Relaxed point defects in Ca3Cu2Sn2P4 (P-3m1)

Each is one defect in a periodic cell, named by the atoms that it adds and removes. Nearby atoms may have rearranged, and its site needn't be the most stable one. Unless it was free, the lattice is the bulk crystal's, which may come from another functional.

Cu in place of one Ca atom (Ca20Cu15P28Sn14, charge -1), relaxed in r2SCAN+rVV10:
77
Lattice="-7.9632 6.8964 0 -9.954 -3.4482 0 -1.9908 3.4482 17.3037" pbc="T T T"
Ca -11.944 -0.018 0.033
Ca -7.995 -0.01 0.024
Ca -3.977 -0.006 0.019
Ca -13.955 3.422 0.04
Ca -9.966 3.447 0.022
Ca -5.986 3.467 0.021
Ca -7.98 6.887 0.054
P -7.963 -2.288 1.946
P -2.027 1.153 1.904
P -7.98 4.567 1.888
Cu -5.953 -1.147 2
P -9.968 1.125 1.996
P -5.983 1.143 1.974
P -13.964 1.16 2.003
Cu -11.941 2.295 2.021
Cu -7.97 2.293 1.963
Cu -3.994 2.311 1.982
P -11.934 4.597 1.99
Cu -9.91 5.775 2.024
Cu -9.969 -1.201 2.088
Cu -15.988 2.325 2.102
Ca -11.948 -0.049 3.921
Ca -7.944 0.038 3.93
Ca -3.931 0.005 3.934
Ca -13.905 3.465 3.922
Ca -9.926 3.496 3.927
Ca -6.01 3.458 3.907
Cu -16.97 4.041 3.972
P -16.107 2.439 5.524
P -9.933 -1.342 5.591
P -11.949 2.284 5.721
P -7.978 2.312 5.74
P -4.004 2.318 5.729
P -13.934 5.77 5.745
P -10.036 5.72 5.79
Sn -9.982 1.055 7.031
Sn -14.054 1.238 6.991
Sn -2.006 1.135 7.089
Sn -5.993 1.186 7.128
Sn -15.946 4.597 7.1
Sn -8.006 4.669 7.076
Sn -11.995 4.577 7.158
Sn -11.932 2.237 10.153
Sn -7.972 2.265 10.171
Sn -3.971 2.283 10.161
Sn -17.909 5.701 10.174
Sn -13.936 5.723 10.158
Sn -9.946 5.702 10.168
Sn -5.97 5.717 10.169
P -11.965 4.552 11.54
P -9.959 1.111 11.58
P -5.981 1.145 11.559
P -15.935 4.578 11.571
P -7.98 4.569 11.573
P -3.988 4.579 11.568
P -9.974 8.012 11.56
Ca -11.96 -0.017 13.387
Ca -13.952 3.432 13.385
Ca -9.97 3.431 13.38
Ca -5.985 3.44 13.389
Ca -15.932 6.887 13.387
Ca -11.962 6.876 13.376
Ca -7.981 6.883 13.382
Cu -9.973 1.136 15.342
P -11.953 2.289 15.332
P -3.993 2.287 15.322
Cu -15.947 4.587 15.334
Cu -11.964 4.579 15.334
Cu -7.985 4.587 15.339
Cu -3.998 4.58 15.336
P -17.927 5.742 15.332
P -13.944 5.736 15.341
P -9.966 5.736 15.321
P -5.983 5.743 15.333
Cu -13.956 8.03 15.339
Cu -9.975 8.031 15.335
P -7.974 2.29 15.359

Cu in place of one Sn atom (Ca21Cu15P28Sn13, charge -1), relaxed in r2SCAN+rVV10:
77
Lattice="-7.9632 6.8964 0 -9.954 -3.4482 0 -1.9908 3.4482 17.3037" pbc="T T T"
P -1.991 1.147 1.945
P -9.952 1.151 1.949
P -15.924 4.598 1.948
Cu -9.943 -1.141 1.967
Cu -5.962 -1.145 1.959
P -13.935 1.148 1.955
P -5.973 1.15 1.951
Cu -15.914 2.307 1.963
Cu -11.932 2.302 1.962
Cu -7.953 2.311 1.962
Cu -3.97 2.3 1.961
P -11.944 4.596 1.954
P -7.962 4.599 1.956
Cu -9.945 5.75 1.963
Ca -11.948 0.006 3.911
Ca -7.95 0.014 3.913
Ca -3.982 0 3.918
Ca -13.926 3.453 3.92
Ca -9.949 3.455 3.922
Ca -5.964 3.454 3.921
Ca -7.953 6.896 3.912
P -9.949 -1.128 5.659
P -15.913 2.323 5.731
P -11.933 2.305 5.73
P -7.969 2.324 5.737
P -3.976 2.294 5.736
P -13.948 5.754 5.73
P -9.954 5.775 5.724
Sn -9.967 1.144 7.126
Sn -13.943 1.164 7.138
Sn -5.991 1.169 7.138
Sn -1.966 1.192 7.123
Sn -15.976 4.64 7.123
Sn -11.962 4.624 7.133
Sn -7.977 4.636 7.132
Sn -11.894 2.239 10.19
Sn -7.973 2.235 10.181
Sn -3.911 2.266 10.19
Sn -13.967 5.707 10.203
Sn -9.923 5.778 10.193
Sn -5.959 5.771 10.192
Cu -17.913 5.739 11.21
P -9.953 1.098 11.537
P -5.974 1.142 11.546
P -15.961 4.591 11.548
P -7.954 4.58 11.534
P -11.943 4.583 11.553
P -3.974 4.581 11.554
P -9.922 8.045 11.552
Ca -11.948 -0.005 13.342
Ca -9.955 3.415 13.31
Ca -5.977 3.443 13.341
Ca -13.96 3.457 13.322
Ca -15.921 6.89 13.335
Ca -11.923 6.899 13.313
Ca -7.967 6.877 13.338
Cu -9.96 1.14 15.297
P -11.942 2.298 15.318
P -7.958 2.296 15.318
P -3.98 2.297 15.32
Cu -15.937 4.597 15.292
Cu -11.945 4.587 15.284
Cu -7.971 4.588 15.292
Cu -3.991 4.594 15.29
P -17.916 5.746 15.349
P -13.927 5.745 15.322
P -9.949 5.742 15.325
P -5.971 5.747 15.327
Cu -13.938 8.037 15.291
Cu -9.961 8.035 15.292
Ca -11.944 0 17.277
Ca -13.93 3.449 17.272
Ca -9.954 3.448 17.274
Ca -5.968 3.447 17.275
Ca -15.922 6.893 17.274
Ca -11.941 6.892 17.271
Ca -7.962 6.897 17.275

Sn in place of one P atom (Ca21Cu14P27Sn15, charge -1), loosely relaxed in r2SCAN+rVV10:
77
Lattice="-7.9632 6.8964 0 -9.954 -3.4482 0 -1.9908 3.4482 17.3037" pbc="T T T"
Ca -11.944 -0.004 -0.001
P -7.963 -2.292 1.944
P -13.938 1.151 1.945
P -9.955 1.154 1.949
P -5.973 1.153 1.944
P -11.948 4.598 1.944
P -7.965 4.601 1.938
Cu -9.945 -1.137 2.014
Cu -5.963 -1.138 1.96
P -1.992 1.15 1.955
Cu -15.918 2.312 1.97
Cu -11.937 2.303 1.975
Cu -7.954 2.312 1.97
Cu -3.97 2.302 1.973
Cu -9.949 5.75 1.968
Ca -11.958 0.016 3.941
Ca -7.936 0.025 3.935
Ca -3.963 0.005 3.923
Ca -9.957 3.446 3.924
Ca -13.941 3.477 3.919
Ca -5.961 3.457 3.921
Ca -7.963 6.882 3.922
P -15.899 2.304 5.692
P -11.99 2.337 5.719
P -7.955 2.343 5.705
P -3.997 2.3 5.699
P -9.955 5.722 5.717
P -13.903 5.796 5.712
Sn -9.936 -1.141 6.055
Sn -13.961 1.159 7.089
Sn -5.993 1.209 7.092
Sn -11.972 4.628 7.088
Sn -7.955 4.625 7.084
Sn -2.258 1.01 7.258
Sn -9.978 1.489 7.26
Sn -15.638 4.454 7.261
Sn -11.941 2.25 10.145
Sn -9.923 5.722 10.137
Sn -13.941 5.756 10.131
Sn -7.932 2.263 10.181
Sn -3.973 2.296 10.178
Sn -17.91 5.714 10.2
Sn -5.969 5.703 10.172
P -11.963 4.584 11.493
P -9.95 1.135 11.574
P -5.945 1.141 11.6
P -15.922 4.577 11.561
P -7.988 4.556 11.592
P -3.999 4.605 11.597
P -9.971 8.023 11.571
Ca -11.953 -0.006 13.361
Ca -9.978 3.442 13.356
Ca -5.982 3.445 13.371
Ca -13.938 3.455 13.359
Ca -15.923 6.892 13.359
Ca -11.946 6.876 13.365
Ca -7.969 6.885 13.354
Cu -9.963 1.144 15.313
P -11.946 2.298 15.328
P -7.964 2.298 15.334
P -3.979 2.3 15.339
Cu -15.938 4.596 15.309
Cu -11.954 4.585 15.325
Cu -7.974 4.592 15.309
Cu -3.993 4.593 15.308
P -17.919 5.746 15.318
P -13.933 5.745 15.329
P -9.955 5.743 15.322
P -5.973 5.752 15.332
Cu -13.943 8.04 15.308
Cu -9.964 8.035 15.309
Ca -11.945 0.007 17.298
Ca -9.957 3.447 17.3
Ca -5.971 3.451 17.292
Ca -15.928 6.895 17.293
Ca -11.947 6.898 17.295
Ca -7.964 6.898 17.294

Sn in place of one Cu atom (Ca21Cu13P28Sn15, charge +1), loosely relaxed in r2SCAN+rVV10:
77
Lattice="-7.9632 6.8964 0 -9.954 -3.4482 0 -1.9908 3.4482 17.3037" pbc="T T T"
Sn -9.961 -1.151 1.65
Cu -5.94 -1.123 2.018
P -5.978 1.146 1.961
P -13.938 1.156 1.954
Cu -15.93 2.295 2.003
Cu -11.946 2.306 2.011
Cu -7.922 2.332 2.003
Cu -4.007 2.325 2.015
P -11.952 4.597 1.998
P -7.978 4.611 1.977
Cu -9.961 5.737 2.014
P -15.793 4.545 2.148
P -2.156 1.071 2.152
P -9.928 1.308 2.166
Ca -11.968 0.023 4.043
Ca -7.941 0.03 4.048
Ca -5.968 3.465 3.986
Ca -7.968 6.89 4.043
Ca -4.033 -0.014 4.075
Ca -13.887 3.435 4.05
Ca -9.946 3.516 4.067
P -9.953 -1.123 5.78
P -15.918 2.316 5.796
P -11.927 2.323 5.829
P -7.946 2.337 5.809
P -3.995 2.331 5.804
P -13.941 5.761 5.836
P -9.956 5.786 5.839
Sn -13.956 1.184 7.207
Sn -9.948 1.177 7.195
Sn -5.984 1.192 7.214
Sn -2.007 1.21 7.198
Sn -15.956 4.62 7.196
Sn -11.96 4.631 7.231
Sn -7.968 4.635 7.213
Sn -11.929 2.265 10.135
Sn -7.939 2.269 10.136
Sn -3.966 2.263 10.141
Sn -17.899 5.704 10.139
Sn -13.926 5.715 10.14
Sn -9.933 5.722 10.142
Sn -5.956 5.717 10.143
P -9.946 1.123 11.507
P -5.975 1.124 11.529
P -15.927 4.575 11.535
P -11.944 4.581 11.51
P -7.961 4.574 11.528
P -3.983 4.573 11.517
P -9.957 8.023 11.533
Ca -11.942 -0.006 13.294
Ca -13.929 3.437 13.296
Ca -9.956 3.43 13.293
Ca -5.971 3.435 13.314
Ca -15.929 6.888 13.318
Ca -11.95 6.88 13.316
Ca -7.965 6.881 13.315
P -11.935 2.293 15.186
Cu -9.961 1.138 15.267
P -7.952 2.287 15.297
P -3.983 2.293 15.292
Cu -15.938 4.591 15.253
Cu -11.946 4.579 15.265
Cu -7.964 4.59 15.256
Cu -3.986 4.589 15.259
P -17.908 5.741 15.294
P -13.925 5.748 15.299
P -9.951 5.745 15.286
P -5.972 5.742 15.288
Cu -13.938 8.036 15.272
Cu -9.96 8.025 15.252
Ca -14.016 3.481 17.156
Ca -9.876 3.486 17.165
Ca -9.959 10.261 17.153
Ca -5.986 3.443 17.26
Ca -15.911 6.889 17.265
Ca -11.942 6.908 17.264
Ca -7.962 6.899 17.27

One interstitial Cu atom (Ca48Cu33P64Sn32, charge +1), relaxed in r2SCAN+rVV10:
177
Lattice="15.9265 0 0 7.9632 13.7927 0 0 0 17.3037" pbc="T T T"
Ca 1.991 3.443 0.016
Ca 5.973 3.443 0.016
Ca 9.958 3.444 0.009
Ca 13.936 3.444 0.009
Ca 3.983 6.892 0.013
Ca 7.966 6.894 0.01
Ca 11.948 6.893 0.004
Ca 15.929 6.894 0.009
Ca 5.973 10.34 0.009
Ca 9.955 10.339 0.009
Ca 13.939 10.34 0.008
Ca 17.921 10.341 0.007
Ca 7.962 13.787 0.013
Ca 11.945 13.788 0.016
Ca 15.928 13.789 0.013
Ca 19.91 13.788 0.008
P 2.004 1.157 1.992
P 5.985 1.159 1.992
P 9.97 1.161 1.977
P 13.949 1.158 1.979
Cu 3.997 2.308 2.007
Cu 7.983 2.312 1.997
Cu 11.967 2.313 1.99
Cu 15.943 2.309 2
P 3.996 4.603 1.992
P 7.981 4.608 1.978
P 11.963 4.61 1.977
P 15.941 4.606 1.98
Cu 5.992 5.758 1.997
Cu 9.98 5.763 1.987
Cu 13.959 5.764 1.988
Cu 17.936 5.758 1.998
P 5.99 8.054 1.977
P 9.973 8.056 1.977
P 13.954 8.057 1.976
P 17.934 8.055 1.977
Cu 7.984 9.208 1.992
Cu 11.969 9.208 1.989
Cu 15.952 9.211 1.988
Cu 19.93 9.209 1.991
P 7.977 11.502 1.98
P 11.96 11.503 1.979
P 15.943 11.505 1.977
P 19.923 11.502 1.975
Cu 9.971 12.653 1.999
Cu 13.955 12.655 1.997
Cu 17.941 12.657 1.989
Cu 21.916 12.654 1.994
Ca 0.003 0.005 3.93
Ca 7.985 0.006 3.927
Ca 11.958 0.011 3.937
Ca 5.998 3.467 3.941
Ca 9.976 3.466 3.93
Ca 13.939 3.466 3.932
Ca 17.917 3.466 3.942
Ca 3.995 6.917 3.928
Ca 7.986 6.911 3.931
Ca 11.961 6.909 3.939
Ca 15.931 6.915 3.93
Ca 9.968 10.345 3.932
Ca 13.951 10.345 3.93
Ca 5.985 10.355 3.937
Ca 17.932 10.357 3.936
Ca 11.957 13.789 3.942
P 3.994 2.314 5.722
P 7.995 2.316 5.747
P 11.953 2.313 5.747
P 15.91 2.316 5.748
P 5.997 5.775 5.748
P 17.907 5.778 5.745
P 7.973 9.205 5.747
P 15.936 9.207 5.748
P 9.956 12.632 5.749
P 13.952 12.629 5.744
P 9.966 5.759 5.754
P 13.944 5.757 5.756
P 11.953 9.207 5.755
P 19.917 9.208 5.751
P 17.928 12.655 5.751
P 21.906 12.653 5.753
Sn 1.829 1.064 7.145
Sn 6.141 1.062 7.14
Sn 9.982 1.159 7.149
Sn 3.983 4.803 7.144
Sn 15.945 11.488 7.149
Sn 19.912 11.505 7.15
Sn 13.915 1.158 7.152
Sn 7.976 4.613 7.158
Sn 11.949 4.608 7.153
Sn 15.924 4.613 7.159
Sn 5.986 8.078 7.151
Sn 9.959 8.056 7.152
Sn 13.941 8.057 7.153
Sn 17.914 8.079 7.151
Sn 7.953 11.484 7.151
Sn 11.95 11.497 7.158
Cu 3.984 2.31 7.96
Sn 7.971 2.298 10.166
Sn 11.943 2.293 10.171
Sn 15.913 2.297 10.167
Sn 5.983 5.742 10.168
Sn 9.956 5.74 10.172
Sn 13.931 5.74 10.172
Sn 17.903 5.745 10.169
Sn 7.965 9.184 10.172
Sn 11.943 9.18 10.173
Sn 15.923 9.185 10.173
Sn 19.908 9.189 10.173
Sn 9.954 12.62 10.166
Sn 13.933 12.618 10.166
Sn 17.92 12.633 10.172
Sn 21.895 12.632 10.173
Sn 3.981 2.293 10.432
P 1.974 1.132 11.585
P 5.981 1.128 11.586
P 9.943 1.14 11.564
P 13.934 1.139 11.566
P 3.974 4.604 11.59
P 7.957 4.587 11.567
P 11.939 4.587 11.567
P 15.92 4.586 11.567
P 5.965 8.03 11.566
P 9.948 8.035 11.569
P 13.931 8.035 11.569
P 17.914 8.033 11.568
P 7.96 11.487 11.566
P 11.939 11.482 11.566
P 15.92 11.487 11.567
P 19.903 11.483 11.573
Ca 5.978 3.442 13.41
Ca 9.945 3.434 13.383
Ca 13.924 3.434 13.383
Ca 17.889 3.443 13.411
Ca 7.954 6.881 13.384
Ca 11.935 6.882 13.382
Ca 15.915 6.882 13.383
Ca 19.898 6.892 13.4
Ca 5.963 10.328 13.381
Ca 9.944 10.328 13.383
Ca 13.926 10.329 13.382
Ca 17.907 10.329 13.381
Ca 11.934 13.759 13.409
Ca 15.926 13.773 13.398
Ca 19.897 13.779 13.38
Ca 23.87 13.773 13.397
Cu 1.97 1.126 15.337
Cu 5.955 1.126 15.338
Cu 9.938 1.126 15.334
Cu 13.913 1.127 15.333
P 3.967 2.28 15.342
P 7.951 2.28 15.35
P 11.931 2.281 15.342
P 15.911 2.28 15.349
Cu 3.963 4.574 15.339
Cu 7.951 4.576 15.341
Cu 11.926 4.574 15.33
Cu 15.902 4.576 15.339
P 5.96 5.728 15.35
P 9.942 5.73 15.345
P 13.92 5.73 15.344
P 17.902 5.729 15.349
Cu 5.956 8.023 15.335
Cu 9.936 8.023 15.33
Cu 13.917 8.023 15.329
Cu 17.897 8.024 15.334
P 7.95 9.177 15.343
P 11.931 9.177 15.345
P 15.913 9.177 15.342
P 19.895 9.177 15.345
Cu 7.943 11.469 15.333
Cu 11.926 11.467 15.337
Cu 15.91 11.469 15.333
Cu 19.89 11.47 15.327
P 9.939 12.625 15.348
P 13.923 12.625 15.347
P 17.905 12.625 15.343
P 21.884 12.625 15.342

One Cu vacancy (Ca48Cu31P64Sn32, charge -1), relaxed in r2SCAN+rVV10:
175
Lattice="15.9265 0 0 7.9632 13.7927 0 0 0 17.3037" pbc="T T T"
Ca 3.986 0.003 0.014
Ca 7.96 0.003 0.001
Ca 9.95 3.449 0.004
Ca 5.968 3.452 0.004
Ca 7.963 6.902 0.003
Ca 11.946 6.9 0.007
Ca 15.923 6.902 0.016
Ca 19.903 6.899 0.006
Ca 13.933 10.347 0.003
Ca 17.914 10.346 0.003
Ca 21.895 10.349 0.005
Ca 9.957 10.352 0.006
Ca 19.898 13.79 0.014
Ca 15.924 0.077 0.091
Ca 13.996 3.412 0.09
Ca 17.853 3.417 0.087
P 2.045 1.141 1.956
P 13.881 1.126 1.956
P 5.997 1.165 1.97
P 9.934 1.162 1.972
Cu 4.021 2.315 1.977
Cu 7.969 2.327 1.988
Cu 11.911 2.311 1.978
P 3.993 4.614 1.961
P 7.973 4.617 1.972
P 11.95 4.609 1.96
P 15.934 4.655 1.96
Cu 5.988 5.771 1.984
Cu 9.969 5.769 1.985
Cu 13.932 5.785 1.982
Cu 17.936 5.784 1.981
P 5.987 8.062 1.972
P 9.966 8.062 1.972
P 13.939 8.072 1.972
P 17.935 8.071 1.971
Cu 7.984 9.218 1.983
Cu 11.957 9.213 1.993
Cu 15.941 9.215 1.989
Cu 19.927 9.205 1.991
P 7.974 11.51 1.96
P 11.968 11.496 1.974
P 15.935 11.507 1.969
P 19.9 11.486 1.975
Cu 9.989 12.642 1.98
Cu 21.885 12.621 1.98
Cu 13.956 12.664 1.987
Cu 17.924 12.66 1.993
Ca 15.932 0.106 3.819
Ca 14.02 3.41 3.821
Ca 17.847 3.414 3.825
Ca 3.987 0.02 3.915
Ca 7.97 0.019 3.932
Ca 11.955 0.015 3.916
Ca 5.972 3.467 3.927
Ca 9.968 3.466 3.928
Ca 3.987 6.902 3.928
Ca 7.974 6.914 3.931
Ca 11.957 6.904 3.929
Ca 15.934 6.902 3.914
Ca 5.988 10.363 3.929
Ca 9.96 10.369 3.928
Ca 13.945 10.359 3.931
Ca 17.927 10.355 3.932
P 3.973 2.324 5.717
P 7.969 2.319 5.738
P 11.966 2.319 5.717
P 15.932 2.311 5.736
P 13.943 5.739 5.714
P 17.923 5.742 5.715
P 5.982 5.764 5.742
P 9.961 5.763 5.742
P 7.973 9.21 5.742
P 11.95 9.209 5.737
P 15.934 9.206 5.737
P 19.919 9.206 5.738
P 9.946 12.67 5.714
P 13.941 12.66 5.738
P 17.924 12.657 5.737
P 21.92 12.666 5.717
Sn 1.99 1.166 7.107
Sn 5.958 1.174 7.118
Sn 9.972 1.172 7.118
Sn 13.943 1.164 7.106
Sn 3.976 4.608 7.117
Sn 7.967 4.614 7.136
Sn 11.957 4.604 7.116
Sn 15.929 4.604 7.105
Sn 13.939 8.037 7.116
Sn 17.921 8.038 7.117
Sn 5.978 8.061 7.136
Sn 9.959 8.061 7.136
Sn 7.968 11.52 7.116
Sn 11.93 11.519 7.117
Sn 15.929 11.507 7.136
Sn 19.927 11.516 7.118
Sn 3.98 2.29 10.172
Sn 7.965 2.289 10.175
Sn 11.949 2.287 10.174
Sn 15.927 2.29 10.173
Sn 5.975 5.74 10.18
Sn 9.956 5.739 10.18
Sn 13.94 5.735 10.173
Sn 17.915 5.735 10.172
Sn 7.965 9.188 10.18
Sn 11.948 9.188 10.176
Sn 15.927 9.184 10.168
Sn 19.908 9.189 10.175
Sn 9.955 12.64 10.173
Sn 13.935 12.636 10.168
Sn 17.92 12.636 10.17
Sn 21.901 12.639 10.174
P 1.984 1.144 11.569
P 5.965 1.141 11.566
P 9.953 1.14 11.569
P 13.936 1.143 11.571
P 3.975 4.588 11.566
P 7.96 4.587 11.572
P 11.945 4.585 11.567
P 15.923 4.584 11.57
P 5.967 8.04 11.572
P 9.954 8.04 11.573
P 13.933 8.032 11.568
P 17.911 8.033 11.566
P 7.961 11.491 11.568
P 11.939 11.489 11.568
P 15.922 11.484 11.562
P 19.906 11.488 11.568
Ca 5.955 3.441 13.382
Ca 9.955 3.44 13.385
Ca 13.928 3.437 13.397
Ca 17.907 3.439 13.395
Ca 7.954 6.888 13.38
Ca 11.938 6.877 13.385
Ca 15.916 6.876 13.385
Ca 19.895 6.881 13.382
Ca 9.938 10.344 13.385
Ca 13.923 10.333 13.375
Ca 17.909 10.333 13.374
Ca 21.897 10.345 13.385
Ca 11.927 13.79 13.384
Ca 15.916 13.785 13.374
Ca 19.909 13.789 13.386
Ca 23.882 13.787 13.398
Cu 5.949 1.137 15.323
Cu 9.936 1.135 15.322
P 3.966 2.293 15.346
P 7.948 2.289 15.331
P 11.935 2.288 15.347
Cu 3.953 4.582 15.349
Cu 7.943 4.584 15.324
P 5.957 5.739 15.339
P 9.945 5.734 15.34
P 13.926 5.733 15.349
P 17.902 5.734 15.347
Cu 5.952 8.035 15.324
Cu 9.932 8.031 15.326
Cu 13.914 8.028 15.325
Cu 17.893 8.029 15.325
P 7.949 9.194 15.341
P 11.929 9.185 15.333
P 15.909 9.185 15.333
P 19.891 9.186 15.332
Cu 11.923 11.482 15.323
Cu 15.906 11.48 15.315
Cu 19.89 11.482 15.322
P 9.941 12.643 15.349
P 13.921 12.634 15.331
P 17.902 12.632 15.331
P 21.887 12.639 15.347
Cu 1.974 1.143 15.357
Cu 13.922 1.139 15.358
P 15.914 2.291 15.354
Cu 11.944 4.577 15.359
Cu 15.91 4.583 15.354
Cu 7.95 11.503 15.36
